Relaxed structures: Pm-3m KMgF3(100) on Pnma CaZrO3(010)

2 cells of KMgF3(100) on 1 of CaZrO3(010), with [01-1] along [001]; the film is strained by +3.2% and −0.2% in the plane and −0.6% along its normal. The learned potential PET-MAD placed the film on the substrate, for up to three pairs of terminations. DFT then relaxed up to 6 Å on each side of the interface, with the rest of the substrate held and the rest of the film rigid, and the same atoms of each slab alone.

The interface (10 Ca, 30 F, 10 K, 10 Mg, 30 O and 10 Zr atoms), relaxed in r2SCAN+rVV10:
100
Lattice="5.572 0 0 0 5.7655 0 0 0 51.2" pbc="T T F"
O 3.847 1.101 6.643
O 4.512 3.982 6.641
Zr 5.446 0.007 7.067
Zr 2.91 2.891 7.066
O 1.19 1.575 7.422
O 1.596 4.459 7.422
Ca 2.647 0.253 8.862
Ca 0.138 3.135 8.863
O 3.409 2.646 8.979
O 4.949 5.529 8.979
O 1.104 1.714 10.502
O 1.682 4.597 10.502
Zr 2.782 2.864 10.986
Zr 0.004 5.747 10.987
O 3.882 1.151 11.43
O 4.475 4.034 11.43
O 0.597 0.239 12.976
Ca 5.497 2.581 12.976
O 2.189 3.122 12.976
Ca 2.861 5.464 12.976
O 3.882 1.151 14.521
O 4.475 4.034 14.521
Zr 0 0 14.975
Zr 2.786 2.883 14.975
O 1.096 1.732 15.43
O 1.69 4.615 15.43
Ca 2.711 0.302 16.975
O 3.383 2.644 16.975
Ca 0.075 3.185 16.975
O 4.975 5.527 16.975
O 1.096 1.732 18.52
O 1.69 4.615 18.52
Zr 0 0 18.975
Zr 2.786 2.883 18.975
O 3.882 1.151 19.429
O 4.475 4.034 19.429
O 0.605 0.246 20.966
Ca 5.502 2.579 20.962
O 2.18 3.129 20.966
Ca 2.854 5.462 20.961
O 3.848 1.105 22.544
O 4.509 3.987 22.546
Zr 2.776 2.881 22.977
Zr 0.008 5.764 22.977
O 1.06 1.753 23.429
O 1.724 4.635 23.43
Ca 2.807 0.309 24.897
O 3.328 2.621 24.935
Ca 5.548 3.193 24.895
O 5.028 5.504 24.935
F 1.201 1.56 26.598
F 1.583 4.444 26.597
Mg 2.855 2.825 26.825
Mg 5.501 5.707 26.825
F 3.943 1.138 27.106
F 4.413 4.02 27.105
F 2.647 2.801 28.82
F 0.135 5.683 28.82
K 0.003 2.689 28.905
K 2.778 5.573 28.905
F 1.396 1.303 30.848
F 4.17 1.302 30.779
Mg 2.772 2.747 30.799
F 1.384 4.186 30.848
F 4.181 4.185 30.779
Mg 0.008 5.629 30.799
F 2.783 2.749 32.774
K 5.569 2.749 32.774
K 2.783 5.631 32.774
F 5.569 5.631 32.774
F 1.39 1.307 34.738
F 4.176 1.307 34.738
Mg 2.783 2.749 34.738
F 1.39 4.19 34.738
F 4.176 4.19 34.738
Mg 5.569 5.631 34.738
F 2.783 2.749 36.701
K 5.569 2.749 36.701
K 2.783 5.631 36.701
F 5.569 5.631 36.701
F 1.39 1.307 38.664
F 4.176 1.307 38.664
Mg 2.783 2.749 38.664
F 1.39 4.19 38.664
F 4.176 4.19 38.664
Mg 5.569 5.631 38.664
F 2.782 2.75 40.635
K 5.567 2.747 40.62
K 2.781 5.63 40.62
F 5.568 5.633 40.635
F 1.391 1.308 42.594
F 4.176 1.308 42.595
Mg 2.781 2.749 42.614
F 1.39 4.191 42.595
F 4.177 4.19 42.594
Mg 5.567 5.632 42.614
K 5.57 2.751 44.484
K 2.784 5.634 44.484
F 2.781 2.751 44.576
F 5.567 5.633 44.576

The strained slab of Pm-3m KMgF3(100) alone (30 F, 10 K and 10 Mg atoms), relaxed in r2SCAN+rVV10:
50
Lattice="5.572 0 0 0 5.7655 0 0 0 32" pbc="T T F"
F 1.387 1.306 7.119
F 4.174 1.304 7.117
F 1.388 4.187 7.117
F 4.173 4.189 7.119
Mg 2.782 2.746 7.224
Mg 5.568 5.629 7.224
K 5.568 2.748 9.09
K 2.782 5.63 9.09
F 2.781 2.746 9.15
F 5.567 5.629 9.15
F 1.389 1.304 11.11
F 4.175 1.303 11.108
Mg 2.783 2.745 11.117
F 1.389 4.186 11.108
F 4.175 4.187 11.11
Mg 5.569 5.628 11.117
F 2.783 2.745 13.082
K 5.569 2.745 13.082
K 2.783 5.628 13.082
F 5.569 5.628 13.082
F 1.39 1.304 15.045
F 4.176 1.304 15.045
Mg 2.783 2.745 15.045
F 1.39 4.187 15.045
F 4.176 4.187 15.045
Mg 5.569 5.628 15.045
F 2.783 2.745 17.008
K 5.569 2.745 17.008
K 2.783 5.628 17.008
F 5.569 5.628 17.008
F 1.39 1.304 18.972
F 4.176 1.304 18.972
Mg 2.783 2.745 18.972
F 1.39 4.187 18.972
F 4.176 4.187 18.972
Mg 5.569 5.628 18.972
F 2.781 2.747 20.943
K 5.566 2.744 20.927
K 2.78 5.626 20.927
F 5.567 5.629 20.943
F 1.391 1.304 22.902
F 4.176 1.305 22.903
Mg 2.781 2.746 22.921
F 1.39 4.188 22.903
F 4.176 4.187 22.902
Mg 5.567 5.629 22.921
K 5.57 2.748 24.791
K 2.784 5.63 24.791
F 2.781 2.747 24.883
F 5.566 5.63 24.883

The interface (10 Ca, 30 F, 10 K, 10 Mg, 30 O and 10 Zr atoms), relaxed in r2SCAN+rVV10:
100
Lattice="5.572 0 0 0 5.7655 0 0 0 51.2" pbc="T T F"
O 3.321 2.58 6.644
O 5.037 5.459 6.644
Ca 2.929 0.346 6.823
Ca 5.432 3.229 6.824
O 1.045 1.763 8.164
O 1.741 4.645 8.162
Zr 0.021 0.01 8.58
Zr 2.767 2.892 8.58
O 3.823 1.065 9.003
O 4.538 3.946 9
O 0.596 0.247 10.622
Ca 5.514 2.579 10.628
O 2.19 3.131 10.622
Ca 2.843 5.461 10.628
O 3.882 1.151 12.152
O 4.475 4.034 12.152
Zr 0 0 12.606
Zr 2.786 2.883 12.606
O 1.096 1.732 13.06
O 1.69 4.615 13.06
Ca 2.711 0.302 14.606
O 3.383 2.644 14.606
Ca 0.075 3.185 14.606
O 4.975 5.527 14.606
O 1.096 1.732 16.151
O 1.69 4.615 16.151
Zr 0 0 16.606
Zr 2.786 2.883 16.606
O 3.882 1.151 17.06
O 4.475 4.034 17.06
O 0.597 0.239 18.605
Ca 5.497 2.581 18.605
O 2.189 3.122 18.605
Ca 2.861 5.464 18.605
O 3.9 1.164 20.125
O 4.457 4.047 20.125
Zr 2.78 2.869 20.592
Zr 0.005 5.752 20.592
O 1.099 1.723 21.08
O 1.687 4.606 21.081
O 3.38 2.645 22.593
O 4.977 5.529 22.593
Ca 2.683 0.266 22.69
Ca 0.102 3.148 22.69
O 1.165 1.623 24.211
O 1.62 4.506 24.211
Zr 5.49 0 24.542
Zr 2.867 2.883 24.542
O 3.859 1.103 24.884
O 4.498 3.986 24.883
K 5.559 2.747 26.839
F 2.617 2.853 26.778
K 2.794 5.633 26.839
F 0.165 5.737 26.778
F 4.171 1.355 28.727
F 4.181 4.238 28.727
F 1.396 1.356 28.82
Mg 2.771 2.8 28.765
F 1.384 4.238 28.819
Mg 0.01 5.683 28.765
F 2.807 2.804 30.736
K 5.568 2.799 30.739
K 2.784 5.68 30.74
F 5.544 5.685 30.736
F 1.389 1.36 32.706
F 4.175 1.36 32.706
Mg 2.782 2.801 32.706
F 1.389 4.243 32.706
F 4.175 4.243 32.706
Mg 5.568 5.684 32.706
F 2.782 2.801 34.67
K 5.568 2.801 34.67
K 2.782 5.684 34.67
F 5.568 5.684 34.67
F 1.389 1.36 36.633
F 4.175 1.36 36.633
Mg 2.782 2.801 36.633
F 1.389 4.243 36.633
F 4.175 4.243 36.633
Mg 5.568 5.684 36.633
F 2.782 2.801 38.597
K 5.568 2.801 38.597
K 2.782 5.684 38.597
F 5.568 5.684 38.597
F 1.388 1.361 40.569
F 4.173 1.357 40.57
Mg 2.785 2.802 40.561
F 1.387 4.24 40.57
F 4.174 4.244 40.569
Mg 5.571 5.685 40.561
F 2.782 2.802 42.527
F 5.568 5.685 42.527
K 5.567 2.801 42.584
K 2.781 5.684 42.584
Mg 2.781 2.802 44.455
Mg 5.567 5.685 44.455
F 1.386 1.362 44.56
F 4.171 1.358 44.561
F 1.385 4.241 44.561
F 4.172 4.245 44.56

The strained slab of Pm-3m KMgF3(100) alone (30 F, 10 K and 10 Mg atoms), relaxed in r2SCAN+rVV10:
50
Lattice="5.572 0 0 0 5.7655 0 0 0 32" pbc="T T F"
F 2.779 2.802 7.118
F 5.565 5.685 7.118
K 5.567 2.802 7.21
K 2.781 5.685 7.21
F 1.387 1.36 9.101
F 4.173 1.36 9.101
Mg 2.78 2.802 9.075
F 1.387 4.243 9.101
F 4.173 4.243 9.101
Mg 5.566 5.684 9.075
F 2.78 2.801 11.058
K 5.567 2.802 11.072
K 2.781 5.685 11.072
F 5.566 5.684 11.058
F 1.388 1.36 13.029
F 4.174 1.36 13.029
Mg 2.781 2.801 13.029
F 1.388 4.243 13.029
F 4.174 4.243 13.029
Mg 5.567 5.684 13.029
F 2.781 2.801 14.993
K 5.567 2.801 14.993
K 2.781 5.684 14.993
F 5.567 5.684 14.993
F 1.388 1.36 16.956
F 4.174 1.36 16.956
Mg 2.781 2.801 16.956
F 1.388 4.243 16.956
F 4.174 4.243 16.956
Mg 5.567 5.684 16.956
F 2.781 2.801 18.919
K 5.567 2.801 18.919
K 2.781 5.684 18.919
F 5.567 5.684 18.919
F 1.387 1.361 20.891
F 4.172 1.357 20.893
Mg 2.784 2.802 20.884
F 1.386 4.24 20.893
F 4.173 4.244 20.891
Mg 5.57 5.684 20.884
F 2.781 2.802 22.85
F 5.567 5.685 22.85
K 5.566 2.801 22.907
K 2.78 5.684 22.907
Mg 2.779 2.802 24.778
Mg 5.565 5.685 24.778
F 1.385 1.362 24.883
F 4.17 1.358 24.884
F 1.383 4.241 24.884
F 4.171 4.245 24.883

The interface (10 Ca, 30 F, 10 K, 10 Mg, 30 O and 10 Zr atoms), relaxed in r2SCAN+rVV10:
100
Lattice="5.572 0 0 0 5.7655 0 0 0 51.2" pbc="T T F"
O 3.321 2.58 6.578
O 5.037 5.459 6.578
Ca 2.929 0.346 6.756
Ca 5.432 3.229 6.757
O 1.045 1.763 8.098
O 1.741 4.645 8.095
Zr 0.021 0.01 8.513
Zr 2.767 2.892 8.513
O 3.823 1.065 8.936
O 4.538 3.946 8.934
O 0.596 0.247 10.556
Ca 5.514 2.579 10.561
O 2.19 3.131 10.555
Ca 2.843 5.461 10.561
O 3.882 1.151 12.085
O 4.475 4.034 12.085
Zr 0 0 12.54
Zr 2.786 2.883 12.54
O 1.096 1.732 12.994
O 1.69 4.615 12.994
Ca 2.711 0.302 14.539
O 3.383 2.644 14.539
Ca 0.075 3.185 14.539
O 4.975 5.527 14.539
O 1.096 1.732 16.085
O 1.69 4.615 16.085
Zr 0 0 16.539
Zr 2.786 2.883 16.539
O 3.882 1.151 16.993
O 4.475 4.034 16.993
O 0.597 0.239 18.538
Ca 5.497 2.581 18.538
O 2.189 3.122 18.538
Ca 2.861 5.464 18.538
O 3.901 1.169 20.049
O 4.448 4.057 20.057
Zr 2.781 2.866 20.525
Zr 0.002 5.757 20.523
O 1.099 1.724 20.981
O 1.671 4.596 21.041
O 3.395 2.62 22.526
O 4.963 5.567 22.537
Ca 2.663 0.27 22.638
Ca 0.121 3.156 22.627
O 1.189 1.577 24.016
O 1.606 4.469 24.2
Zr 5.506 0.043 24.454
Zr 2.922 2.917 24.468
O 4.601 3.913 24.719
O 3.807 1.055 24.902
F 2.26 2.538 26.631
F 5.249 5.477 26.769
Mg 3.618 0.939 26.876
Mg 0.775 3.84 26.899
F 2.271 5.25 26.995
F 5.02 2.421 27.13
K 0.844 0.969 28.87
F 3.577 0.961 28.852
F 0.854 3.87 28.866
K 3.609 3.863 28.866
Mg 3.616 0.976 30.83
F 2.228 2.42 30.833
F 5.012 2.415 30.828
Mg 0.833 3.859 30.834
F 5.009 5.3 30.822
F 2.224 5.301 30.851
K 0.833 0.977 32.803
F 3.619 0.977 32.803
F 0.833 3.86 32.803
K 3.619 3.86 32.803
Mg 3.619 0.977 34.766
F 2.226 2.419 34.766
F 5.012 2.419 34.766
Mg 0.833 3.86 34.766
F 2.226 5.302 34.766
F 5.012 5.302 34.766
K 0.833 0.977 36.729
F 3.619 0.977 36.729
F 0.833 3.86 36.729
K 3.619 3.86 36.729
Mg 3.619 0.977 38.693
F 2.226 2.419 38.693
F 5.012 2.419 38.693
Mg 0.833 3.86 38.693
F 2.226 5.302 38.693
F 5.012 5.302 38.693
K 0.831 0.976 40.648
K 3.617 3.858 40.648
F 3.618 0.979 40.664
F 0.832 3.861 40.664
Mg 3.618 0.978 42.642
F 2.226 2.42 42.624
F 5.013 2.419 42.623
Mg 0.832 3.861 42.642
F 2.227 5.302 42.623
F 5.012 5.303 42.624
K 0.834 0.98 44.512
K 3.62 3.863 44.512
F 3.617 0.979 44.604
F 0.831 3.862 44.604
